Relaxed point defects in CuAlS2 (I-42d)

Each is one defect in a periodic cell, named by the atoms that it adds and removes. Nearby atoms may have rearranged, and its site needn't be the most stable one. Unless it was free, the lattice is the bulk crystal's, which may come from another functional.

Mg in place of one Al atom (Al23Cu24MgS48, charge -1), relaxed in r2SCAN+rVV10:
96
Lattice="-7.9144 -7.9144 -5.226 7.9144 -7.9144 -5.226 5.2763 -5.2763 10.452" pbc="T T T"
S 1.365 -14.522 -9.142
Cu -0.005 -13.18 -7.875
S 1.386 -17.198 -6.608
S 1.316 -11.851 -6.54
S -3.975 -11.838 -6.543
Cu 2.647 -13.183 -5.213
Al -0.01 -10.589 -5.222
Al 5.284 -10.546 -5.214
Cu 2.622 -7.958 -5.218
Cu 7.911 -7.911 -5.216
S -3.967 -9.243 -3.956
S 3.957 -6.609 -3.95
S 3.983 -17.157 -3.908
S -1.288 -11.89 -3.905
S 4.003 -11.863 -3.915
S 1.269 -9.267 -3.91
S 6.552 -9.224 -3.916
S -1.289 -6.61 -3.909
S 1.357 -14.447 -3.839
Cu 7.92 -10.57 -2.65
Cu 2.652 -15.83 -2.581
Al 0.039 -13.191 -2.6
Al 5.274 -13.189 -2.606
Cu -2.641 -10.56 -2.616
Cu 2.64 -10.564 -2.598
Al -5.269 -7.964 -2.616
Al -0.006 -7.937 -2.607
Al 5.268 -7.876 -2.612
Cu -2.646 -5.287 -2.608
Cu 2.632 -5.287 -2.617
S 6.528 -6.554 -1.382
S 3.952 -19.755 -1.299
S -1.308 -14.48 -1.3
S 3.972 -14.469 -1.282
S 1.312 -11.881 -1.262
S 6.596 -11.899 -1.316
S -1.331 -9.208 -1.292
S 3.964 -9.205 -1.31
S -3.968 -6.638 -1.31
S 1.318 -6.649 -1.311
S -1.327 -3.93 -1.306
Cu 5.29 -15.831 0.004
Al 2.629 -13.194 0.009
Al 7.911 -13.173 0.003
Cu 5.265 -10.575 0.01
Cu -0.014 -10.542 0.034
Al -2.664 -7.919 0.003
Al 2.656 -7.922 -0.002
Mg 7.91 -7.921 0.003
Cu -0.012 -5.3 -0.011
Cu 5.258 -5.278 0.002
Al 2.635 -2.643 -0.006
S 3.907 -17.137 1.277
S 1.344 -14.521 1.311
S 6.636 -14.508 1.308
S -1.366 -11.878 1.318
S 3.908 -11.89 1.324
S 9.19 -11.871 1.32
S 1.359 -9.222 1.316
S -1.366 -6.605 1.307
S 3.924 -6.605 1.319
S 1.357 -3.989 1.277
S 6.546 -9.306 1.39
Al 2.633 -15.841 2.61
Al 7.906 -15.834 2.622
Cu -0.005 -13.198 2.616
Cu 5.274 -13.2 2.618
Cu 10.546 -13.19 2.618
Al -2.647 -10.553 2.621
Al 2.637 -10.554 2.617
Al 7.863 -10.566 2.624
Cu -0.004 -7.912 2.62
Al 2.638 -5.283 2.612
Cu 5.259 -7.923 2.654
S 3.964 -14.568 3.915
S 9.234 -14.554 3.921
S 1.318 -11.845 3.917
S -1.314 -9.276 3.926
S 9.219 -9.28 3.912
S 1.312 -6.558 3.929
S 3.966 -4.01 3.919
S 6.58 -11.875 3.955
S 3.927 -9.277 3.954
Cu 2.656 -13.194 5.207
Al -0.001 -10.569 5.234
Al 5.266 -10.566 5.232
Al 10.527 -10.556 5.22
Cu 7.912 -7.929 5.23
Al 5.284 -5.29 5.219
Cu 2.643 -2.654 5.227
Cu 2.622 -7.906 5.25
S 1.274 -9.24 6.541
S 6.549 -9.241 6.537
S 3.992 -6.593 6.541
Al 5.271 -7.92 7.844
S 6.583 -6.629 9.148

Mg in place of one Al atom (Al23Cu24MgS48, atomic moments summing to 0.9 μB), relaxed in r2SCAN+rVV10:
96
Lattice="-7.9144 -7.9144 -5.226 7.9144 -7.9144 -5.226 5.2763 -5.2763 10.452" pbc="T T T"
Cu -0.001 -15.825 -10.443
S 1.365 -14.52 -9.144
Cu -0.005 -13.175 -7.877
S 1.385 -17.2 -6.618
S 1.321 -11.851 -6.541
S -3.976 -11.839 -6.543
Cu 2.645 -13.185 -5.213
Al -0.007 -10.582 -5.224
Al 5.289 -10.545 -5.224
Cu 2.624 -7.957 -5.218
S -3.961 -9.243 -3.957
S 3.958 -6.608 -3.953
S 3.987 -17.16 -3.911
S -1.286 -11.891 -3.911
S 4.003 -11.861 -3.922
S 1.277 -9.267 -3.91
S 6.557 -9.225 -3.918
S -1.287 -6.609 -3.909
S 1.361 -14.448 -3.838
Cu 2.657 -15.827 -2.589
Al 0.038 -13.186 -2.599
Al 5.276 -13.189 -2.614
Cu -2.637 -10.563 -2.62
Cu 2.648 -10.564 -2.598
Cu 7.921 -10.578 -2.649
Al -5.263 -7.962 -2.623
Al -0.003 -7.936 -2.608
Al 5.267 -7.879 -2.618
Cu -2.645 -5.289 -2.608
Cu 2.637 -5.287 -2.621
S 6.532 -6.551 -1.389
S 3.954 -19.758 -1.304
S -1.307 -14.483 -1.306
S 3.974 -14.473 -1.286
S 1.316 -11.879 -1.265
S 6.593 -11.897 -1.314
S -1.329 -9.211 -1.297
S 3.967 -9.205 -1.308
S -3.968 -6.636 -1.308
S 1.322 -6.645 -1.313
S -1.323 -3.933 -1.31
Cu 5.29 -15.83 0.003
Al 2.625 -13.197 0.009
Al 7.917 -13.176 0
Cu 5.27 -10.571 0.015
Cu -0.011 -10.54 0.03
Al -2.656 -7.919 -0.001
Al 2.652 -7.921 -0.002
Mg 7.914 -7.921 -0.003
Cu -0.006 -5.299 -0.014
Cu 5.265 -5.279 -0.007
Al 2.635 -2.637 -0.008
S 3.908 -17.136 1.277
S 1.341 -14.523 1.308
S 6.637 -14.509 1.304
S -1.357 -11.88 1.314
S 3.91 -11.893 1.319
S 9.196 -11.869 1.314
S 1.357 -9.223 1.315
S -1.359 -6.604 1.305
S 3.93 -6.601 1.314
S 1.358 -3.988 1.279
S 6.55 -9.305 1.388
Al 2.631 -15.837 2.612
Al 7.915 -15.833 2.618
Cu -0.002 -13.198 2.616
Cu 5.279 -13.199 2.615
Cu 10.548 -13.19 2.612
Al -2.641 -10.561 2.618
Al 2.635 -10.556 2.615
Al 7.868 -10.572 2.624
Cu -0.003 -7.914 2.619
Cu 5.261 -7.925 2.644
Al 2.642 -5.282 2.614
S 3.968 -14.563 3.911
S 9.236 -14.548 3.918
S 1.32 -11.848 3.917
S -1.314 -9.274 3.924
S 3.933 -9.277 3.948
S 9.222 -9.277 3.908
S 1.315 -6.562 3.925
S 3.971 -4.007 3.919
S 6.583 -11.878 3.953
Cu 2.661 -13.194 5.206
Al 0.004 -10.567 5.229
Al 5.271 -10.567 5.233
Al 10.531 -10.559 5.215
Cu 2.628 -7.909 5.244
Cu 7.914 -7.928 5.224
Al 5.288 -5.291 5.22
Cu 2.644 -2.645 5.215
S 1.283 -9.24 6.537
S 6.556 -9.24 6.534
S 3.994 -6.595 6.537
Al 5.275 -7.919 7.841
S 6.585 -6.626 9.148
